Relaxed structures: Fm-3m NaI(100) on Pnma GeS(100)

4 cells of NaI(100) on 5 of GeS(100), with [011] along [001]; the film is strained by −0.2% and −2.3% in the plane and +0.8% along its normal. The learned potential PET-MAD placed the film on the substrate, for up to three pairs of terminations. DFT then relaxed up to 6 Å on each side of the interface, with the rest of the substrate held and the rest of the film rigid, and the same atoms of each slab alone.

The interface (50 Ge, 24 I, 24 Na and 50 S atoms), relaxed in r2SCAN+rVV10:
148
Lattice="0 4.4093 0 -18.0104 0 0 0 0 57.6" pbc="T T F"
Ge -15.31 2.646 7.105
Ge -11.707 2.646 7.105
Ge -8.105 2.646 7.105
Ge -4.503 2.646 7.105
Ge -0.901 2.646 7.105
S -17.108 4.247 7.416
S -13.505 4.247 7.416
S -9.903 4.247 7.416
S -6.301 4.247 7.416
S -2.699 4.247 7.416
S -15.305 2.056 9.447
S -11.703 2.056 9.447
S -8.101 2.056 9.447
S -4.499 2.056 9.447
S -0.897 2.056 9.447
Ge -17.107 0.457 9.748
Ge -13.505 0.457 9.748
Ge -9.902 0.457 9.748
Ge -6.3 0.457 9.748
Ge -2.698 0.457 9.748
Ge -15.309 3.83 12.47
Ge -11.707 3.83 12.47
Ge -8.105 3.83 12.47
Ge -4.503 3.83 12.47
Ge -0.901 3.83 12.47
S -17.11 2.235 12.765
S -13.508 2.235 12.765
S -9.906 2.235 12.765
S -6.304 2.235 12.765
S -2.702 2.235 12.765
S -15.309 0.03 14.835
S -11.707 0.03 14.835
S -8.105 0.03 14.835
S -4.503 0.03 14.835
S -0.901 0.03 14.835
Ge -17.11 1.626 15.13
Ge -13.508 1.626 15.13
Ge -9.906 1.626 15.13
Ge -6.304 1.626 15.13
Ge -2.702 1.626 15.13
Ge -15.309 2.784 17.729
Ge -11.707 2.784 17.729
Ge -8.105 2.784 17.729
Ge -4.503 2.784 17.729
Ge -0.901 2.784 17.729
S -17.11 4.379 18.024
S -13.508 4.379 18.024
S -9.906 4.379 18.024
S -6.304 4.379 18.024
S -2.702 4.379 18.024
S -15.309 2.174 20.094
S -11.707 2.174 20.094
S -8.105 2.174 20.094
S -4.503 2.174 20.094
S -0.901 2.174 20.094
Ge -17.11 0.579 20.39
Ge -13.508 0.579 20.39
Ge -9.906 0.579 20.39
Ge -6.304 0.579 20.39
Ge -2.702 0.579 20.39
Ge -15.309 3.83 22.988
Ge -11.707 3.83 22.988
Ge -8.105 3.83 22.988
Ge -4.503 3.83 22.988
Ge -0.901 3.83 22.988
S -17.11 2.235 23.284
S -13.508 2.235 23.284
S -9.906 2.235 23.284
S -6.304 2.235 23.284
S -2.702 2.235 23.284
S -15.309 0.03 25.354
S -11.707 0.03 25.354
S -8.105 0.03 25.354
S -4.503 0.03 25.354
S -0.901 0.03 25.354
Ge -17.11 1.626 25.649
Ge -13.508 1.626 25.649
Ge -9.906 1.626 25.649
Ge -6.304 1.626 25.649
Ge -2.702 1.626 25.649
Ge -11.708 2.672 28.335
Ge -8.099 2.674 28.338
Ge -15.315 2.675 28.352
Ge -4.495 2.675 28.363
Ge -0.901 2.675 28.378
S -17.11 4.279 28.632
S -6.303 4.274 28.647
S -2.7 4.281 28.629
S -13.506 4.271 28.654
S -9.905 4.268 28.669
S -15.305 2.062 30.705
S -11.706 2.058 30.676
S -8.104 2.059 30.682
S -4.505 2.062 30.72
S -0.899 2.062 30.743
Ge -17.104 0.454 30.984
Ge -13.506 0.472 30.986
Ge -9.905 0.482 30.992
Ge -6.306 0.466 30.985
Ge -2.704 0.45 30.986
I -16.52 1.486 34.401
I -12.018 1.476 34.4
I -7.522 1.478 34.4
I -3.017 1.489 34.401
Na -14.26 3.674 34.404
Na -9.772 3.675 34.406
Na -5.278 3.673 34.402
Na -0.761 3.671 34.411
Na -16.523 1.463 37.612
Na -12.021 1.462 37.605
Na -7.519 1.462 37.607
Na -3.017 1.463 37.614
I -14.274 3.668 37.62
I -9.77 3.668 37.621
I -5.266 3.669 37.618
I -0.765 3.669 37.621
I -16.524 1.462 40.835
I -12.021 1.462 40.835
I -7.519 1.462 40.835
I -3.016 1.462 40.835
Na -14.273 3.667 40.835
Na -9.77 3.667 40.835
Na -5.267 3.667 40.835
Na -0.765 3.667 40.835
Na -16.524 1.462 44.051
Na -12.021 1.462 44.051
Na -7.519 1.462 44.051
Na -3.016 1.462 44.051
I -14.273 3.667 44.051
I -9.77 3.667 44.051
I -5.267 3.667 44.051
I -0.765 3.667 44.051
I -16.521 1.463 47.222
I -12.018 1.463 47.222
I -7.516 1.463 47.222
I -3.013 1.463 47.222
Na -14.263 3.67 47.292
Na -9.76 3.67 47.292
Na -5.258 3.67 47.292
Na -0.755 3.67 47.292
Na -16.516 1.464 50.333
Na -12.014 1.464 50.333
Na -7.511 1.464 50.333
Na -3.008 1.464 50.333
I -14.266 3.667 50.521
I -9.764 3.667 50.521
I -5.261 3.667 50.521
I -0.758 3.667 50.521

The strained slab of Fm-3m NaI(100) alone (24 I and 24 Na atoms), relaxed in r2SCAN+rVV10:
48
Lattice="0 4.4093 0 -18.0104 0 0 0 0 30.24" pbc="T T F"
I -12.016 1.459 7.044
I -7.515 1.454 7.047
I -3.011 1.453 7.045
I -16.522 1.442 7.053
Na -0.755 3.641 7.229
Na -14.266 3.656 7.223
Na -9.764 3.668 7.228
Na -5.262 3.658 7.225
Na -16.521 1.448 10.257
Na -12.021 1.452 10.255
Na -7.516 1.458 10.263
Na -3.015 1.453 10.258
I -14.274 3.66 10.338
I -9.77 3.663 10.335
I -5.267 3.661 10.338
I -0.764 3.661 10.338
I -16.525 1.457 13.511
I -12.022 1.457 13.511
I -7.52 1.457 13.511
I -3.017 1.457 13.511
Na -14.274 3.661 13.511
Na -9.771 3.661 13.511
Na -5.268 3.661 13.511
Na -0.766 3.661 13.511
Na -16.525 1.457 16.727
Na -12.022 1.457 16.727
Na -7.52 1.457 16.727
Na -3.017 1.457 16.727
I -14.274 3.661 16.727
I -9.771 3.661 16.727
I -5.268 3.661 16.727
I -0.766 3.661 16.727
I -16.522 1.457 19.898
I -12.02 1.457 19.898
I -7.517 1.457 19.898
I -3.014 1.457 19.898
Na -14.264 3.665 19.968
Na -9.761 3.665 19.968
Na -5.259 3.665 19.968
Na -0.756 3.665 19.968
Na -16.517 1.458 23.009
Na -12.015 1.458 23.009
Na -7.512 1.458 23.009
Na -3.009 1.458 23.009
I -14.267 3.661 23.196
I -9.765 3.661 23.196
I -5.262 3.661 23.196
I -0.759 3.661 23.196
